Relaxed structures from a DFT study of these cases:
- the reaction Ti(acac)2* + Hacac(g) → Ti(acac)3* + H* (on O) at a top Ti atom (originally bonded to 5 O) on bare anatase TiO2(101)
- a top Ti atom (originally bonded to 5 O) carrying 2 acac (the surface has 2 H on its O atoms) on bare anatase TiO2(101)
- a top Ti atom (originally bonded to 5 O) carrying 3 acac (the surface has 3 H on its O atoms) on bare anatase TiO2(101)

They can include metastable forms and reference structures, such as a clean host or a free molecule. Learned potentials proposed many of the starting structures, and made any amorphous part.

A slab (C15H24O134Ti64), relaxed in r2SCAN+rVV10 with the first 48 atoms held:
237
Lattice="12.7285 0 0 -3.7716 12.1569 0 0 0 32.5" pbc="T T F"
O 11.499 0.903 6
O 6.255 2.423 6
O 1.01 3.942 6
O 8.494 5.462 6
O 3.249 6.982 6
O -1.995 8.501 6
O 5.488 10.021 6
O 0.244 11.54 6
O 8.688 0.63 6.66
O 3.443 2.15 6.66
O 10.927 3.67 6.66
O 5.682 5.189 6.66
O 0.438 6.709 6.66
O 7.922 8.229 6.66
O 2.677 9.748 6.66
O -2.568 11.268 6.66
Ti 2.732 0.33 6.878
Ti 10.216 1.849 6.878
Ti 4.971 3.369 6.878
Ti -0.273 4.889 6.878
Ti 7.211 6.408 6.878
Ti 1.966 7.928 6.878
Ti 9.45 9.448 6.878
Ti 4.205 10.967 6.878
Ti 12.449 0.203 7.408
O 1.151 1.494 7.402
Ti 7.205 1.722 7.408
O 8.635 3.014 7.402
Ti 1.96 3.242 7.408
O 3.39 4.533 7.402
Ti 9.444 4.762 7.408
O -1.854 6.053 7.402
Ti 4.199 6.281 7.408
O 5.63 7.573 7.402
Ti -1.045 7.801 7.408
O 0.385 9.092 7.402
Ti 6.439 9.32 7.408
O 7.869 10.612 7.402
Ti 1.194 10.84 7.408
O 2.624 12.132 7.402
O 10.98 1.286 8.378
O 5.735 2.806 8.378
O 0.491 4.326 8.378
O 7.974 5.845 8.378
O 2.73 7.365 8.378
O -2.515 8.884 8.378
O 4.969 10.404 8.378
O -0.276 11.924 8.378
O 2.301 2.99 9.444
O 9.788 4.509 9.447
O 4.54 6.035 9.44
O 7.553 1.46 9.462
O -0.7 7.547 9.459
O 6.782 9.069 9.454
O 1.542 10.584 9.461
O -3.711 12.109 9.451
Ti 11.382 0.986 10.321
Ti 6.157 2.49 10.32
Ti 0.895 4.027 10.32
Ti 8.38 5.553 10.322
Ti 3.127 7.07 10.315
Ti -2.099 8.584 10.319
Ti 5.368 10.11 10.317
Ti 0.143 11.617 10.31
O 4.706 1.221 10.379
O -0.549 2.745 10.378
O 6.944 4.26 10.375
O 1.689 5.785 10.381
O 9.179 7.308 10.382
O 3.931 8.824 10.389
O -1.312 10.344 10.38
O 6.171 11.86 10.384
O 2.373 0.596 10.92
O 9.856 2.112 10.935
O 4.614 3.631 10.908
O -0.632 5.15 10.939
O 6.856 6.674 10.923
O 1.607 8.189 10.94
O 9.091 9.713 10.93
Ti 8.438 0.816 11.031
Ti 3.19 2.337 10.976
Ti 10.667 3.86 10.982
Ti 5.429 5.367 10.963
Ti 0.18 6.893 11.016
Ti 7.671 8.422 10.988
Ti 2.424 9.931 11.034
O 3.851 11.227 10.957
Ti -2.819 11.461 10.986
O 12.23 0.36 11.849
O 1.754 3.397 11.839
O 9.241 4.929 11.843
O 3.982 6.428 11.837
O 6.228 9.481 11.849
O 0.978 11.008 11.846
O 7.004 1.871 11.856
O -1.256 7.96 11.851
O 3.527 2.099 12.941
O 10.997 3.6 12.949
O 5.763 5.124 12.911
O -2.495 11.212 12.946
O 8.794 0.568 13.003
O 0.514 6.649 12.979
O 7.995 8.182 12.975
O 2.727 9.685 12.987
Ti 12.568 0.108 13.803
Ti 7.368 1.598 13.821
Ti 2.091 3.142 13.796
Ti 9.571 4.674 13.809
Ti 4.31 6.179 13.772
Ti -0.895 7.715 13.808
Ti 6.543 9.247 13.782
Ti 1.346 10.744 13.785
O 5.92 0.333 13.864
O 0.654 1.855 13.866
O 8.168 3.36 13.86
O 2.903 4.885 13.887
O 10.381 6.433 13.889
O 5.126 7.936 13.866
O -0.102 9.463 13.865
O 7.378 10.974 13.893
O 5.828 2.738 14.387
O 0.569 4.264 14.372
Ti 6.628 4.48 14.413
O 8.064 5.787 14.401
O 2.814 7.273 14.449
O -2.433 8.834 14.424
O 5.053 10.345 14.43
O -0.197 11.88 14.383
O 11.073 1.216 14.486
Ti 4.39 1.459 14.459
Ti -0.867 2.985 14.461
Ti 1.373 6.001 14.549
Ti 8.875 7.549 14.482
Ti -1.613 10.592 14.458
Ti 3.652 9.018 14.586
Ti 5.871 12.081 14.604
O 2.979 2.492 15.341
O 10.452 4.038 15.345
O 5.241 5.523 15.289
O -3.036 11.621 15.339
O 8.204 0.96 15.396
O -0.029 7.106 15.362
O 7.402 8.605 15.377
O 2.161 10.177 15.396
O 4.797 1.152 16.408
O -0.435 2.785 16.4
O 7.018 4.175 16.36
O 9.221 7.282 16.44
O 3.924 8.797 16.406
O -1.215 10.317 16.403
O 1.658 5.646 16.471
O 6.235 11.739 16.54
H 3.963 7.307 17.123
Ti 2.633 9.816 17.232
Ti 5.566 5.3 17.269
O 6.589 6.886 17.35
Ti 7.551 8.35 17.299
Ti -2.737 11.37 17.331
Ti 8.614 0.704 17.421
O 1.9 0.971 17.395
Ti 3.344 2.256 17.359
O 9.389 2.501 17.379
Ti 10.785 3.774 17.381
O 4.122 3.986 17.398
O -1.164 5.574 17.377
Ti 0.336 6.85 17.376
O 1.145 8.577 17.422
O 8.539 10.125 17.409
O 3.997 6.439 17.604
O 3.421 11.518 17.561
Ti 10.069 6.676 17.848
Ti 5.552 0.574 17.91
Ti 0.339 2.166 17.864
Ti 7.765 3.625 17.866
Ti -0.45 9.777 17.907
O 12.328 0.391 18.02
Ti 2.553 5.151 18.044
O 7.09 1.809 18.108
O -1.188 7.933 18.143
O 1.051 10.959 18.142
O 1.846 3.338 18.156
O 9.295 4.909 18.151
Ti 7.102 11.278 18.173
O 6.276 9.4 18.453
O 6.478 4.536 18.732
O 4.301 1.545 18.8
O 11.759 3.088 18.783
O 1.268 6.236 18.823
O -1.793 10.653 18.781
O 9.556 0.203 18.885
O 8.793 7.787 18.899
O 3.447 8.899 18.917
H 2.937 8.09 19.083
H 9.138 8.601 19.296
O 3.42 5.135 19.868
Ti 5.146 8.853 19.933
O 5.605 7.004 20.033
O 7.821 10.953 20.06
H 7.464 0.781 20.338
H 11.9 1.429 20.634
H 8.005 5.836 20.556
O 4.512 10.595 20.604
H 0.709 0.56 20.674
H 3.557 2.573 20.788
C 3.974 4.636 20.879
C 5.975 6.145 20.927
C 6.932 0.284 21.148
H 5.87 0.532 21.129
C 3.385 10.963 21.08
C 12.481 0.686 21.19
C 7.975 11.538 21.163
O 6.452 9.134 21.349
C 5.18 5.122 21.422
C 7.398 6.23 21.377
O 3.79 8.163 21.392
C 3.345 3.407 21.467
H 2.262 3.536 21.496
H 1.301 7.148 21.476
H 7.704 7.263 21.524
C 2.427 10.075 21.566
C 2.693 8.707 21.722
H 1.482 10.472 21.908
H 7.349 0.663 22.087
H -0.076 1.045 22.203
H 5.616 4.528 22.213
H 7.576 5.635 22.27
C 1.656 7.788 22.291
C 6.681 9.847 22.389
C 7.462 10.991 22.361
H 3.729 3.173 22.458
H 0.811 8.321 22.724
H 2.114 7.132 23.033
H 7.638 11.517 23.289
H 4.965 9.397 23.539
C 6.051 9.367 23.66
H 6.315 8.32 23.823
H 6.343 9.964 24.52

A slab (C15H24O134Ti64), relaxed in r2SCAN+rVV10 with the first 48 atoms held:
237
Lattice="12.7285 0 0 -3.7716 12.1569 0 0 0 32.5" pbc="T T F"
O 11.499 0.903 6
O 6.255 2.423 6
O 1.01 3.942 6
O 8.494 5.462 6
O 3.249 6.982 6
O -1.995 8.501 6
O 5.488 10.021 6
O 0.244 11.54 6
O 8.688 0.63 6.66
O 3.443 2.15 6.66
O 10.927 3.67 6.66
O 5.682 5.189 6.66
O 0.438 6.709 6.66
O 7.922 8.229 6.66
O 2.677 9.748 6.66
O -2.568 11.268 6.66
Ti 2.732 0.33 6.878
Ti 10.216 1.849 6.878
Ti 4.971 3.369 6.878
Ti -0.273 4.889 6.878
Ti 7.211 6.408 6.878
Ti 1.966 7.928 6.878
Ti 9.45 9.448 6.878
Ti 4.205 10.967 6.878
Ti 12.449 0.203 7.408
O 1.151 1.494 7.402
Ti 7.205 1.722 7.408
O 8.635 3.014 7.402
Ti 1.96 3.242 7.408
O 3.39 4.533 7.402
Ti 9.444 4.762 7.408
O -1.854 6.053 7.402
Ti 4.199 6.281 7.408
O 5.63 7.573 7.402
Ti -1.045 7.801 7.408
O 0.385 9.092 7.402
Ti 6.439 9.32 7.408
O 7.869 10.612 7.402
Ti 1.194 10.84 7.408
O 2.624 12.132 7.402
O 10.98 1.286 8.378
O 5.735 2.806 8.378
O 0.491 4.326 8.378
O 7.974 5.845 8.378
O 2.73 7.365 8.378
O -2.515 8.884 8.378
O 4.969 10.404 8.378
O -0.276 11.924 8.378
O 2.301 2.991 9.445
O 9.79 4.511 9.449
O 4.538 6.034 9.437
O 7.553 1.458 9.459
O -0.7 7.546 9.461
O 6.783 9.071 9.454
O 1.542 10.584 9.462
O -3.711 12.109 9.452
Ti 11.383 0.986 10.321
Ti 6.156 2.487 10.319
Ti 0.894 4.028 10.321
Ti 8.386 5.559 10.322
Ti 3.12 7.076 10.303
Ti -2.101 8.583 10.32
Ti 5.375 10.105 10.327
Ti 0.141 11.615 10.31
O 4.706 1.22 10.381
O -0.549 2.747 10.378
O 6.945 4.259 10.372
O 1.689 5.787 10.381
O 9.181 7.308 10.384
O 3.929 8.823 10.389
O -1.314 10.344 10.38
O 6.172 11.861 10.383
O 2.372 0.596 10.918
O 9.855 2.113 10.933
O 4.615 3.628 10.912
O -0.631 5.151 10.944
O 6.855 6.676 10.915
O 1.607 8.189 10.94
O 9.091 9.713 10.934
Ti 8.439 0.814 11.024
Ti 3.188 2.336 10.977
Ti 10.665 3.859 10.986
Ti 5.439 5.361 10.951
Ti 0.178 6.895 11.021
Ti 7.664 8.428 10.996
Ti 2.426 9.934 11.037
O 3.851 11.226 10.96
Ti -2.821 11.461 10.989
O 1.756 3.4 11.84
O 9.24 4.932 11.846
O 3.981 6.431 11.83
O 6.23 9.48 11.85
O 0.974 11.006 11.848
O 12.23 0.364 11.851
O 7.008 1.869 11.851
O -1.255 7.963 11.853
O 3.516 2.092 12.946
O 5.771 5.134 12.902
O -2.494 11.219 12.948
O 8.799 0.565 13
O 10.994 3.596 12.951
O 0.514 6.656 12.984
O 7.992 8.17 12.973
O 2.725 9.685 12.992
Ti 4.289 6.201 13.725
Ti 12.566 0.109 13.805
Ti 7.367 1.587 13.815
Ti 2.092 3.149 13.798
Ti 9.588 4.695 13.813
Ti -0.906 7.713 13.812
Ti 6.567 9.231 13.83
Ti 1.339 10.742 13.786
O 5.914 0.333 13.859
O 0.659 1.855 13.873
O 8.171 3.36 13.861
O 2.902 4.893 13.881
O 10.387 6.43 13.89
O 5.121 7.936 13.87
O -0.103 9.463 13.874
O 7.376 10.977 13.894
O 5.823 2.737 14.359
O 0.569 4.268 14.359
Ti 6.648 4.459 14.382
O 8.071 5.782 14.431
O -2.438 8.837 14.406
O 5.055 10.343 14.443
O -0.2 11.881 14.398
O 11.073 1.217 14.497
Ti 4.385 1.458 14.462
Ti -0.864 2.983 14.462
O 2.812 7.277 14.451
Ti 8.85 7.565 14.506
Ti -1.62 10.588 14.461
Ti 1.367 6.004 14.555
Ti 3.654 9.029 14.591
Ti 5.869 12.077 14.601
O 10.471 4.055 15.347
O 5.233 5.521 15.265
O -3.041 11.619 15.341
O 8.191 0.948 15.388
O 2.995 2.522 15.351
O -0.036 7.101 15.373
O 7.425 8.597 15.37
O 2.162 10.189 15.399
O 6.972 4.135 16.35
O 4.808 1.173 16.412
O -0.41 2.8 16.394
O 3.909 8.802 16.415
O -1.234 10.3 16.403
O 1.64 5.628 16.475
O 9.256 7.333 16.454
O 6.222 11.734 16.555
Ti 5.517 5.418 17.133
H 3.924 7.377 17.127
Ti 2.609 9.817 17.236
O 9.37 2.503 17.312
O 6.513 6.924 17.304
Ti -2.731 11.393 17.332
Ti 8.619 0.672 17.418
O 1.907 0.984 17.382
Ti 3.359 2.29 17.368
Ti 10.818 3.825 17.379
O -1.141 5.561 17.446
Ti 0.314 6.845 17.382
O 1.141 8.583 17.425
O 8.519 10.114 17.424
O 4.168 4.007 17.466
O 3.954 6.466 17.543
Ti 7.676 8.321 17.471
O 3.411 11.537 17.574
Ti 7.837 3.553 17.768
Ti 5.542 0.574 17.913
Ti 0.34 2.162 17.858
Ti 10.014 6.737 17.921
Ti -0.469 9.777 17.913
O 12.327 0.394 17.998
Ti 2.54 5.16 18.046
O 7.08 1.849 18.128
O 9.294 4.868 18.11
O 1.044 10.969 18.13
O 1.858 3.348 18.17
O -1.185 7.945 18.152
Ti 7.102 11.262 18.203
O 6.276 9.43 18.539
O 4.293 1.544 18.807
O 11.752 3.073 18.777
O 6.614 4.704 18.799
O 1.282 6.25 18.83
O -1.776 10.708 18.775
O 9.554 0.223 18.888
O 8.682 7.59 18.851
O 3.438 8.912 18.923
H 7.058 5.511 19.097
H 2.92 8.116 19.121
O 3.466 5.236 19.871
Ti 5.114 8.944 19.982
O 7.819 11.047 20.081
O 5.628 7.095 20.152
H 7.276 0.835 20.321
H 0.842 0.493 20.62
O 4.388 10.675 20.598
H 12.12 1.511 20.653
H 3.61 2.653 20.746
C 3.956 4.726 20.904
C 6.742 0.32 21.119
H 5.674 0.534 21.077
H 7.999 5.991 21.081
C 5.906 6.289 21.131
C 3.246 11.006 21.063
C -0.076 0.708 21.175
C 8.016 11.641 21.169
C 3.33 3.467 21.425
H 2.243 3.561 21.383
O 3.741 8.225 21.421
O 6.364 9.333 21.413
H 1.27 7.144 21.464
C 2.312 10.093 21.549
C 5.104 5.245 21.552
C 7.263 6.452 21.749
C 2.62 8.736 21.726
H 7.537 7.501 21.821
H 1.35 10.462 21.875
H 7.128 0.716 22.064
H 0.167 1.039 22.183
C 1.601 7.79 22.284
H 3.654 3.222 22.435
H 5.477 4.671 22.39
C 6.574 10.095 22.422
C 7.425 11.187 22.371
H 7.327 5.957 22.717
H 0.738 8.301 22.707
H 2.068 7.146 23.03
H 7.605 11.743 23.28
H 4.778 9.83 23.504
C 5.853 9.728 23.681
H 6.032 8.676 23.913
H 6.145 10.351 24.524

A slab (C15H24O134Ti64), relaxed in r2SCAN+rVV10 with the first 48 atoms held:
237
Lattice="12.7285 0 0 -3.7716 12.1569 0 0 0 32.5" pbc="T T F"
O 11.499 0.903 6
O 6.255 2.423 6
O 1.01 3.942 6
O 8.494 5.462 6
O 3.249 6.982 6
O -1.995 8.501 6
O 5.488 10.021 6
O 0.244 11.54 6
O 8.688 0.63 6.66
O 3.443 2.15 6.66
O 10.927 3.67 6.66
O 5.682 5.189 6.66
O 0.438 6.709 6.66
O 7.922 8.229 6.66
O 2.677 9.748 6.66
O -2.568 11.268 6.66
Ti 2.732 0.33 6.878
Ti 10.216 1.849 6.878
Ti 4.971 3.369 6.878
Ti -0.273 4.889 6.878
Ti 7.211 6.408 6.878
Ti 1.966 7.928 6.878
Ti 9.45 9.448 6.878
Ti 4.205 10.967 6.878
Ti 12.449 0.203 7.408
O 1.151 1.494 7.402
Ti 7.205 1.722 7.408
O 8.635 3.014 7.402
Ti 1.96 3.242 7.408
O 3.39 4.533 7.402
Ti 9.444 4.762 7.408
O -1.854 6.053 7.402
Ti 4.199 6.281 7.408
O 5.63 7.573 7.402
Ti -1.045 7.801 7.408
O 0.385 9.092 7.402
Ti 6.439 9.32 7.408
O 7.869 10.612 7.402
Ti 1.194 10.84 7.408
O 2.624 12.132 7.402
O 10.98 1.286 8.378
O 5.735 2.806 8.378
O 0.491 4.326 8.378
O 7.974 5.845 8.378
O 2.73 7.365 8.378
O -2.515 8.884 8.378
O 4.969 10.404 8.378
O -0.276 11.924 8.378
O 2.302 2.995 9.439
O -3.711 12.11 9.444
O 7.555 1.466 9.466
O 9.786 4.506 9.456
O 4.543 6.032 9.456
O -0.698 7.547 9.451
O 6.777 9.069 9.451
O 1.544 10.585 9.461
Ti 11.381 0.99 10.319
Ti 6.154 2.502 10.313
Ti 0.893 4.026 10.316
Ti 8.375 5.54 10.326
Ti 3.142 7.067 10.325
Ti -2.11 8.592 10.311
Ti 5.362 10.109 10.311
Ti 0.156 11.611 10.309
O 4.708 1.225 10.377
O -0.551 2.746 10.381
O 6.941 4.26 10.389
O 1.69 5.787 10.376
O 9.177 7.304 10.38
O 3.933 8.825 10.39
O -1.309 10.34 10.379
O 6.166 11.864 10.38
O 2.372 0.598 10.909
O 9.859 2.111 10.947
O 4.617 3.635 10.919
O -0.633 5.151 10.938
O 6.851 6.67 10.927
O 1.609 8.19 10.948
O 9.093 9.71 10.919
Ti 8.441 0.813 11.028
Ti 3.192 2.334 10.971
Ti 10.666 3.863 10.998
Ti 5.416 5.376 11.005
Ti 0.188 6.894 10.987
Ti 7.672 8.413 10.981
O 3.851 11.23 10.953
Ti -2.814 11.466 10.977
Ti 2.426 9.929 11.058
O 12.226 0.351 11.839
O 1.751 3.399 11.833
O -1.256 7.953 11.841
O 6.224 9.487 11.847
O 0.978 11.006 11.845
O 7.004 1.88 11.858
O 9.229 4.918 11.853
O 3.984 6.436 11.851
O 3.53 2.101 12.922
O 7.986 8.169 12.943
O -2.497 11.221 12.932
O 8.78 0.569 13.011
O 10.998 3.609 12.968
O 5.757 5.143 12.974
O 0.513 6.643 12.969
O 2.75 9.703 12.995
Ti 12.569 0.116 13.792
Ti 7.337 1.629 13.784
O 0.642 1.86 13.845
Ti 2.08 3.135 13.782
Ti 9.556 4.656 13.825
Ti 4.336 6.197 13.831
Ti -0.924 7.728 13.766
Ti 6.517 9.244 13.762
Ti 1.361 10.734 13.8
O 5.92 0.341 13.868
O 8.143 3.373 13.892
O 2.894 4.895 13.884
O 10.384 6.415 13.868
O 5.119 7.955 13.885
O -0.102 9.45 13.855
O 7.362 10.981 13.893
Ti 4.378 1.456 14.446
O 5.808 2.752 14.391
O 0.573 4.258 14.42
O 8.059 5.78 14.443
O 2.803 7.298 14.447
Ti 8.875 7.534 14.443
O -2.436 8.834 14.361
Ti -1.613 10.596 14.442
O -0.202 11.874 14.371
O 11.069 1.226 14.451
Ti -0.87 2.987 14.491
Ti 6.594 4.503 14.524
Ti 1.395 6.001 14.484
O 5.06 10.348 14.495
Ti 5.885 12.083 14.59
Ti 3.626 9.035 14.672
O 2.937 2.447 15.298
O 7.43 8.573 15.318
O -3.045 11.617 15.325
O 8.193 0.992 15.397
O 10.444 4.023 15.367
O 5.203 5.573 15.367
O -0.046 7.089 15.366
O 2.131 10.158 15.391
O 4.789 1.165 16.398
O -0.464 2.712 16.441
O 6.977 4.141 16.433
O 9.315 7.305 16.393
O -1.229 10.288 16.372
O 1.719 5.718 16.451
O 3.882 8.804 16.484
O 6.278 11.896 16.551
O 4.04 3.956 17.171
Ti 7.532 8.345 17.217
Ti 8.522 0.745 17.285
O 1.869 0.982 17.312
Ti 3.308 2.214 17.332
Ti 0.291 6.889 17.258
Ti 2.648 9.803 17.313
Ti -2.725 11.385 17.331
O 9.362 2.49 17.445
Ti 10.775 3.755 17.411
O -1.132 5.545 17.396
O 6.552 6.851 17.362
O 1.121 8.548 17.423
O 8.623 10.1 17.406
O 3.378 11.594 17.432
Ti 5.497 5.374 17.486
Ti 10.074 6.677 17.823
Ti 5.528 0.591 17.913
Ti 0.304 2.115 17.932
Ti 7.741 3.646 17.925
Ti 2.623 5.036 17.873
O 6.299 9.474 17.893
Ti -0.439 9.782 17.869
O 9.299 4.901 18.137
O -1.18 7.918 18.117
O 1.001 11 18.086
Ti 7.096 11.098 18.096
O 12.374 0.334 18.161
O 7.076 1.81 18.153
O 1.854 3.302 18.255
O 4.031 6.071 18.393
O 4.249 1.573 18.775
O 11.738 3.084 18.819
O -1.733 10.697 18.761
O 9.439 0.07 18.914
O 6.474 4.546 18.865
O 1.278 6.175 18.884
O 8.709 7.642 18.856
O 3.083 9.435 19.115
H 1.69 6.849 19.454
H 8.145 7.195 19.499
H 5.203 11.814 19.668
O 7.384 10.62 20.076
H 8.823 1.625 20.519
H -2.721 10.005 20.518
H -0.783 11.693 20.462
O 5.146 8.904 20.749
Ti 3.351 9.537 20.816
H 5.33 6.278 20.878
C 7.941 9.857 20.91
O 3.998 11.438 20.938
C 7.163 0.407 21.116
C 5.786 0.519 21.212
H 7.441 2.531 21.206
O 2.39 7.78 21.15
O 1.549 10.363 21.231
H 5.356 1.506 21.291
C 8.029 1.617 21.267
C 6.074 8.211 21.288
C 9.324 10.218 21.346
C 1.151 11.569 21.286
H 0.251 6.236 21.359
C 7.373 8.671 21.438
C -0.312 11.791 21.447
H 1.68 5.25 21.505
H -3.353 11.294 21.514
C 5.684 6.84 21.748
H 3.238 0.628 21.832
C 1.091 6.013 22.02
H 8.039 8.048 22.021
H -0.734 11.02 22.09
H 8.514 1.567 22.246
H 6.513 6.306 22.21
C 1.922 7.241 22.218
H 9.639 9.677 22.237
H 4.849 6.911 22.45
O 3.569 9.497 22.909
H 0.725 5.615 22.964
C 2.158 7.713 23.506
C 2.99 8.808 23.793
H 1.713 7.176 24.331
C 3.245 9.202 25.22
H 4.321 9.225 25.397
H 2.877 10.219 25.373
H 2.768 8.533 25.932

A slab (C15H24O134Ti64), relaxed in r2SCAN+rVV10 with the first 48 atoms held:
237
Lattice="12.7285 0 0 -3.7716 12.1569 0 0 0 32.5" pbc="T T F"
O 11.499 0.903 6
O 6.255 2.423 6
O 1.01 3.942 6
O 8.494 5.462 6
O 3.249 6.982 6
O -1.995 8.501 6
O 5.488 10.021 6
O 0.244 11.54 6
O 8.688 0.63 6.66
O 3.443 2.15 6.66
O 10.927 3.67 6.66
O 5.682 5.189 6.66
O 0.438 6.709 6.66
O 7.922 8.229 6.66
O 2.677 9.748 6.66
O -2.568 11.268 6.66
Ti 2.732 0.33 6.878
Ti 10.216 1.849 6.878
Ti 4.971 3.369 6.878
Ti -0.273 4.889 6.878
Ti 7.211 6.408 6.878
Ti 1.966 7.928 6.878
Ti 9.45 9.448 6.878
Ti 4.205 10.967 6.878
Ti 12.449 0.203 7.408
O 1.151 1.494 7.402
Ti 7.205 1.722 7.408
O 8.635 3.014 7.402
Ti 1.96 3.242 7.408
O 3.39 4.533 7.402
Ti 9.444 4.762 7.408
O -1.854 6.053 7.402
Ti 4.199 6.281 7.408
O 5.63 7.573 7.402
Ti -1.045 7.801 7.408
O 0.385 9.092 7.402
Ti 6.439 9.32 7.408
O 7.869 10.612 7.402
Ti 1.194 10.84 7.408
O 2.624 12.132 7.402
O 10.98 1.286 8.378
O 5.735 2.806 8.378
O 0.491 4.326 8.378
O 7.974 5.845 8.378
O 2.73 7.365 8.378
O -2.515 8.884 8.378
O 4.969 10.404 8.378
O -0.276 11.924 8.378
O 2.302 2.994 9.439
O -3.711 12.11 9.446
O 7.554 1.465 9.464
O 9.788 4.508 9.453
O 4.543 6.033 9.454
O -0.701 7.546 9.451
O 6.777 9.067 9.458
O 1.544 10.584 9.46
Ti 11.382 0.988 10.319
Ti 6.155 2.498 10.311
Ti 0.892 4.026 10.316
Ti 8.378 5.548 10.325
Ti 3.135 7.073 10.317
Ti -2.116 8.592 10.311
Ti 5.372 10.102 10.322
Ti 0.154 11.61 10.309
O 4.709 1.224 10.376
O -0.549 2.746 10.38
O 6.94 4.262 10.385
O 1.689 5.788 10.376
O 9.176 7.304 10.386
O 3.932 8.823 10.389
O -1.312 10.341 10.377
O 6.168 11.863 10.38
O 2.372 0.598 10.913
O 9.858 2.111 10.94
O 4.616 3.635 10.914
O -0.633 5.15 10.94
O 6.852 6.67 10.935
O 1.608 8.19 10.943
O 9.091 9.711 10.92
Ti 8.444 0.808 11.027
Ti 3.192 2.333 10.967
Ti 10.665 3.86 10.993
Ti 5.422 5.371 10.993
Ti 0.185 6.895 10.987
Ti 7.664 8.42 11.002
O 3.849 11.23 10.953
Ti -2.815 11.465 10.979
Ti 2.428 9.933 11.054
O 12.224 0.352 11.842
O 1.753 3.399 11.831
O 9.231 4.915 11.848
O 3.981 6.437 11.849
O -1.255 7.96 11.842
O 0.977 11.003 11.843
O 7.006 1.881 11.856
O 6.223 9.487 11.856
O 3.534 2.106 12.922
O -2.5 11.214 12.933
O 8.785 0.568 13.006
O 10.993 3.599 12.965
O 5.747 5.136 12.967
O 0.511 6.65 12.968
O 7.987 8.181 12.959
O 2.748 9.698 12.993
Ti 12.572 0.116 13.795
Ti 7.344 1.615 13.779
O 0.643 1.861 13.844
Ti 2.08 3.135 13.781
Ti 9.573 4.675 13.817
Ti 4.315 6.215 13.791
Ti -0.937 7.731 13.767
Ti 6.545 9.225 13.811
Ti 1.36 10.729 13.799
O 5.92 0.341 13.86
O 8.144 3.373 13.889
O 2.893 4.897 13.882
O 10.385 6.417 13.855
O 5.117 7.951 13.883
O -0.102 9.45 13.859
O 7.371 10.974 13.909
Ti 4.378 1.453 14.442
O 5.814 2.749 14.402
O 0.569 4.258 14.399
O 8.057 5.783 14.408
O 2.801 7.296 14.446
O -2.436 8.833 14.38
Ti -1.611 10.596 14.444
O -0.201 11.876 14.36
O 11.071 1.224 14.462
Ti -0.873 2.986 14.49
Ti 6.617 4.484 14.482
Ti 1.385 6 14.477
Ti 8.86 7.538 14.485
O 5.06 10.345 14.492
Ti 5.89 12.071 14.595
Ti 3.631 9.042 14.667
O 2.941 2.45 15.3
O -3.028 11.636 15.323
O 8.19 0.982 15.387
O 10.463 4.052 15.363
O 5.201 5.584 15.36
O -0.058 7.08 15.37
O 7.426 8.551 15.352
O 2.138 10.164 15.388
O 4.778 1.148 16.398
O -0.454 2.732 16.443
O 7.018 4.179 16.411
O 1.692 5.686 16.436
O 9.305 7.249 16.383
O -1.215 10.305 16.372
O 3.889 8.804 16.48
O 6.259 11.869 16.551
O 4.033 3.951 17.184
Ti 8.525 0.717 17.276
O 1.884 0.989 17.331
Ti 3.318 2.221 17.332
Ti 5.439 5.463 17.316
Ti 0.249 6.89 17.261
Ti 7.651 8.308 17.349
Ti 2.644 9.781 17.315
Ti -2.72 11.395 17.329
O 9.345 2.511 17.368
Ti 10.824 3.807 17.411
O 6.613 6.781 17.426
O 1.128 8.556 17.418
O 8.62 10.125 17.362
O 3.376 11.6 17.421
O -1.103 5.528 17.472
Ti 7.844 3.617 17.836
Ti 5.541 0.585 17.904
Ti 0.302 2.109 17.934
Ti 2.589 5.043 17.85
Ti 9.989 6.745 17.916
Ti -0.435 9.789 17.87
O 6.354 9.436 17.985
O 12.379 0.343 18.149
O -1.165 7.934 18.099
O 1.005 11.015 18.107
Ti 7.095 11.067 18.12
O 7.096 1.822 18.15
O 9.27 4.882 18.16
O 1.852 3.307 18.262
O 4.019 6.14 18.253
O 4.317 1.641 18.783
O 11.727 3.07 18.82
O 8.769 7.712 18.789
O -1.739 10.696 18.76
O 9.446 0.092 18.907
O 6.313 4.37 18.887
O 1.304 6.198 18.879
H 5.704 3.66 19.143
O 3.108 9.449 19.108
H 1.729 6.886 19.423
H 5.211 11.865 19.678
O 7.437 10.708 20.092
H 8.792 1.679 20.522
H -0.754 11.694 20.489
H -2.672 10.005 20.554
H 5.389 6.344 20.663
O 5.176 8.958 20.75
Ti 3.387 9.56 20.812
C 7.983 9.905 20.904
O 4.012 11.47 20.926
O 2.436 7.799 21.141
C 7.183 0.427 21.175
C 6.13 8.236 21.208
O 1.57 10.379 21.214
C 5.81 0.531 21.324
C 8.059 1.63 21.328
H 0.289 6.262 21.336
C 1.173 11.578 21.331
H 7.476 2.548 21.365
C 7.42 8.702 21.376
C 9.362 10.25 21.364
H 5.38 1.511 21.467
H 1.713 5.271 21.48
H -3.296 11.328 21.514
C -0.293 11.792 21.478
C 5.763 6.832 21.568
H 3.246 0.624 21.869
H 8.106 8.037 21.883
C 1.126 6.033 21.998
H 6.612 6.271 21.954
H -0.716 11.014 22.112
C 1.959 7.259 22.205
H 8.621 1.526 22.261
H 4.949 6.837 22.298
H 9.646 9.715 22.268
H 0.755 5.63 22.937
O 3.58 9.53 22.902
C 2.186 7.73 23.494
C 3.01 8.831 23.785
H 1.74 7.191 24.317
C 3.265 9.221 25.212
H 4.34 9.206 25.397
H 2.931 10.249 25.362
H 2.762 8.568 25.922
